Relaxed crystal structures

FeCo3Sb4 (C2/m), relaxed in r2SCAN:
{"group": "C2/m", "cell": {"a": 12.3, "b": 3.965, "c": 6.882, "beta": 124.19}, "sites": [["Fe", "2a", 0, 0, 0], ["Co", "2d", 0, 0.5, 0.5], ["Co", "4i", 0.2414, 0, 0.2417], ["Sb", "4i", 0.1313, 0, 0.7887], ["Sb", "4i", 0.372, 0, 0.696]]}
